Relaxed structures from a DFT study of these cases:
- Mo vacancy in Al5Mo (R-3c)
- Al vacancy in Al5Mo (R-3c)
- Mo on Al's site in Al5Mo (R-3c)
- interstitial Mo in Al5Mo (R-3c)
- interstitial Al in Al5Mo (R-3c)
- Al on Mo's site in Al5Mo (R-3c)

They can include metastable forms and reference structures, such as a clean host or a free molecule. Learned potentials proposed many of the starting structures, and made any amorphous part.

A periodic cell (Al159Mo33), relaxed in r2SCAN:
192
Lattice="-9.8072 5.6622 8.7385 9.8072 5.6622 8.7385 0 11.3244 -8.7385" pbc="T T T"
Al 1.602 11.268 -6.556
Al -0.786 12.704 -6.547
Al 0.005 8.475 -4.47
Al -2.442 12.639 -4.366
Al 2.418 12.716 -4.421
Mo -4.891 14.138 -4.37
Mo -0.015 14.126 -4.353
Mo 4.885 14.156 -4.365
Al -0.019 11.249 -4.331
Al -1.598 8.618 -2.252
Al 0.832 4.297 -2.181
Al 0.746 7.107 -2.206
Al 3.27 8.542 -2.189
Al -3.945 9.943 -2.205
Al 0.813 9.899 -2.227
Mo -1.501 11.324 -2.185
Al 3.206 11.324 -2.185
Al -3.945 12.705 -2.164
Al 5.737 12.782 -2.189
Al -6.475 14.089 -2.181
Al 3.27 14.106 -2.18
Al -4.111 15.528 -2.171
Al 0.746 15.542 -2.163
Al 0.813 12.75 -2.142
Al -1.598 14.03 -2.118
Al -0.003 2.828 -0.059
Al -2.444 7.127 -0.084
Al 2.428 7.084 -0.068
Al 4.894 11.325 -0.066
Al -7.343 15.56 -0.072
Al 2.454 15.58 -0.058
Al 7.35 15.565 -0.091
Mo 2.445 4.246 0
Mo -2.447 4.257 -0.004
Mo -4.891 8.511 0
Mo -0.015 8.523 -0.017
Mo 4.885 8.493 -0.004
Al -2.442 10.01 -0.003
Al -4.901 11.343 -0.046
Al -0.019 11.4 -0.038
Mo 2.47 12.757 0.017
Al -2.454 15.572 -0.043
Al -0.009 5.675 0.052
Al 2.418 9.933 0.052
Al -4.885 14.144 0.067
Al 0.005 14.174 0.1
Al 4.892 14.158 0.054
Mo -2.484 12.834 0.155
Al 6.571 14.123 2.139
Al 8.966 15.594 2.149
Al -3.27 2.853 2.201
Al 1.594 2.862 2.188
Al -0.837 4.195 2.185
Al 4.044 4.2 2.189
Al -3.203 5.662 2.185
Al 1.672 5.662 2.185
Al -5.725 7.124 2.19
Al -0.837 7.13 2.185
Al 4.044 7.125 2.181
Al 6.502 8.449 2.182
Al -3.27 8.471 2.168
Al 1.594 8.463 2.181
Al -5.667 9.909 2.192
Al -0.786 9.945 2.177
Al 4.12 9.917 2.175
Al 6.506 11.349 2.174
Al -8.193 11.363 2.181
Al -3.296 11.369 2.21
Al 1.602 11.381 2.187
Al -5.726 12.71 2.188
Al -0.841 12.717 2.22
Al 4.061 12.702 2.182
Al 8.955 12.698 2.172
Al -8.112 14.143 2.171
Al -3.236 14.188 2.23
Al 1.695 14.168 2.199
Al -5.747 15.609 2.188
Al -0.853 15.613 2.197
Al 4.081 15.601 2.181
Al 1.614 16.948 2.188
Al 6.512 16.942 2.159
Al -3.301 16.962 2.195
Al -5.687 18.394 2.194
Mo 7.323 15.478 4.215
Al -4.884 5.644 4.311
Al -0.009 5.649 4.317
Al 4.892 5.664 4.303
Al -7.354 9.905 4.307
Al -2.446 9.907 4.307
Al 2.449 9.918 4.309
Al 7.353 9.912 4.304
Al -4.915 14.153 4.316
Al 0.007 14.166 4.317
Al 4.922 14.167 4.302
Al -2.455 18.405 4.31
Al 2.466 18.396 4.307
Al 2.428 4.24 4.437
Mo -7.351 7.074 4.369
Mo -2.447 7.067 4.373
Mo 2.445 7.079 4.369
Mo 7.352 7.076 4.365
Al -4.895 8.486 4.433
Al -0.003 8.497 4.428
Al 4.899 8.499 4.428
Mo -4.907 11.319 4.384
Mo 0.004 11.331 4.384
Mo 4.9 11.323 4.366
Al -7.353 12.731 4.427
Al 7.353 12.739 4.413
Al 2.465 12.752 4.441
Mo -7.337 15.554 4.353
Mo -2.452 15.585 4.387
Mo 2.449 15.574 4.367
Al -4.914 16.986 4.435
Al 0.004 16.993 4.438
Al 4.906 16.968 4.416
Al -2.444 4.197 4.453
Al -2.457 12.746 4.46
Al 5.657 4.247 6.544
Al 5.747 7.039 6.549
Al 8.124 8.502 6.549
Al 8.193 11.296 6.544
Al 5.696 12.783 6.54
Al 3.332 14.222 6.55
Al -1.602 19.77 6.545
Al 0.781 21.229 6.549
Al -6.505 5.697 6.552
Al -1.615 5.691 6.564
Al 3.284 5.705 6.55
Al -8.962 7.035 6.552
Al -4.059 7.02 6.555
Al 0.832 7.027 6.55
Al -6.586 8.489 6.554
Al -1.684 8.485 6.559
Al 3.221 8.498 6.554
Al -4.06 9.948 6.559
Al 0.846 9.952 6.556
Al 5.748 9.967 6.553
Al -6.523 11.282 6.557
Al -1.604 11.278 6.564
Al 3.302 11.29 6.556
Al -4.15 12.739 6.564
Al 0.781 12.745 6.558
Al -1.602 14.203 6.563
Al -4.07 15.529 6.558
Al 0.861 15.532 6.557
Al -1.685 16.987 6.554
Al 3.269 16.987 6.554
Al 0.861 18.441 6.55
Mo -4.907 5.663 8.742
Mo 4.9 5.668 8.723
Al -4.909 8.488 8.679
Al 0.002 8.495 8.678
Al 4.912 8.501 8.675
Mo -2.456 9.911 8.742
Mo 2.456 9.912 8.738
Al -2.457 12.739 8.679
Al 2.469 12.751 8.674
Mo 0.005 14.153 8.74
Al 0.004 16.98 8.67
Mo -2.452 18.388 8.721
Mo 2.449 18.399 8.741
Mo 0 5.68 8.752
Al -7.358 7.069 8.799
Al -2.454 7.075 8.804
Al 2.453 7.082 8.801
Al 7.361 7.08 8.801
Al -4.916 11.322 8.805
Al 0.01 11.327 8.803
Al 4.924 11.343 8.797
Al -2.455 15.568 8.798
Al 2.466 15.577 8.801
Al 0.007 19.807 8.791
Al -0.767 7.085 10.927
Al 4.14 7.078 10.916
Al -3.305 8.537 10.925
Al 1.617 8.538 10.924
Al -0.843 9.868 10.923
Al 4.082 9.863 10.918
Al -3.225 11.324 10.923
Al 1.704 11.324 10.923
Al -0.843 12.781 10.923
Al 1.617 14.111 10.922
Al -0.767 15.563 10.919
Al 0.01 11.322 13.043
Mo 0.005 8.495 13.106
Mo 0 16.968 13.095
Al -2.457 9.91 13.167
Al 2.469 9.898 13.172
Al 0.002 14.154 13.168
Al -1.604 11.371 15.282
Mo 0.004 11.318 17.462
